Relaxed surfaces of FeCo6 (R-3)

Miller indices refer to the conventional cell with roughly a = 6.6 Å, c = 6.1 Å. A slab's termination, or an adsorbate's site, needn't be the most stable one. Unless it was free, the lattice is the bulk crystal's, which may come from another functional.

A (11-20) slab (48 Co and 8 Fe atoms, net moment 111.3 μB), relaxed in r2SCAN:
56
Lattice="4.3154 0 0 1.4464 10.7698 0 0 0 27.3212" pbc="T T F"
Fe 1.547 10.713 7.236
Co 0.772 4.148 7.714
Co 3.631 9.567 7.706
Co 2.938 3.077 8.058
Co 1.471 8.416 8.078
Co 0.758 1.924 8.494
Co 3.647 7.262 8.508
Co 2.832 0.761 8.882
Co 1.482 6.146 8.89
Co 3.587 5.02 9.35
Co 2.136 10.422 9.492
Co 1.423 3.885 9.904
Co 4.301 9.263 9.919
Fe 3.571 2.69 10.342
Fe 2.161 8.081 10.341
Co 4.335 6.903 10.824
Co 1.426 1.53 10.857
Co 3.583 0.381 11.3
Co 2.183 5.752 11.271
Co 4.344 4.619 11.767
Co 2.897 10.009 11.807
Co 2.152 3.459 12.25
Co 5.022 8.838 12.254
Co 4.315 2.326 12.729
Co 2.886 7.7 12.723
Co 2.156 1.169 13.19
Co 5.048 6.546 13.166
Fe 4.307 0.007 13.668
Fe 2.889 5.378 13.653
Co 0.725 4.216 14.131
Co 3.594 9.609 14.155
Co 2.881 3.059 14.592
Co 1.441 8.455 14.599
Co 0.729 1.926 15.071
Co 3.62 7.317 15.067
Co 1.43 6.146 15.514
Co 2.852 0.766 15.554
Co 3.613 5.004 16.022
Co 2.144 10.403 16.05
Co 1.455 3.855 16.464
Co 4.308 9.251 16.497
Fe 3.625 2.695 16.979
Fe 2.166 8.074 16.98
Co 1.458 1.5 17.417
Co 4.341 6.892 17.402
Co 2.191 5.733 17.829
Co 3.609 0.365 17.971
Co 4.364 4.624 18.439
Co 2.845 10.008 18.431
Co 2.123 3.461 18.827
Co 4.996 8.893 18.813
Co 2.856 7.739 19.243
Co 4.259 2.308 19.263
Co 2.109 1.237 19.608
Co 5.012 6.588 19.615
Fe 2.781 5.442 20.085

A (10-11) slab (18 Co and 3 Fe atoms, net moment 42 μB), relaxed in r2SCAN with the first 7 atoms held:
21
Lattice="4.3154 0 0 -0.7172 4.2554 0 0 0 26.0528" pbc="T T F"
Fe 2.881 3.407 11.24
Co 1.443 0.266 11.837
Co 3.597 1.342 12.451
Co 1.424 2.435 13.022
Co 3.621 3.531 13.628
Co 2.165 0.369 14.199
Co 0.004 1.445 14.813
Fe -0.55 4.226 7.212
Co 2.243 1.112 7.747
Co 0.038 2.14 8.306
Co 2.12 3.309 8.772
Co 0.737 0.083 9.49
Co 2.863 1.216 10.031
Co 0.727 2.282 10.645
Fe 2.157 2.553 15.432
Co 0.022 3.684 16.004
Co 2.903 0.513 16.602
Co 0.721 1.607 17.274
Co 2.841 2.681 17.821
Co 0.659 3.823 18.301
Co 3.529 0.58 18.817
